Relaxed crystal structures

InGa15N16 (I-43m), relaxed in r2SCAN:
{"group": "I-43m", "cell": {"a": 9.057}, "sites": [["In", "2a", 0, 0, 0], ["Ga", "6b", 0, 0.5, 0.5], ["Ga", "24g", 0.2525, 0.2525, 0.0006], ["N", "8c", 0.1348, 0.1348, 0.1348], ["N", "24g", 0.3765, 0.3765, 0.1256]]}

ScGa15N16 (I-43m), relaxed in r2SCAN:
{"group": "I-43m", "cell": {"a": 9.043}, "sites": [["Sc", "2a", 0, 0, 0], ["Ga", "6b", 0, 0.5, 0.5], ["Ga", "24g", 0.2519, 0.2519, 0.0008], ["N", "8c", 0.1316, 0.1316, 0.1316], ["N", "24g", 0.3761, 0.3761, 0.1254]]}
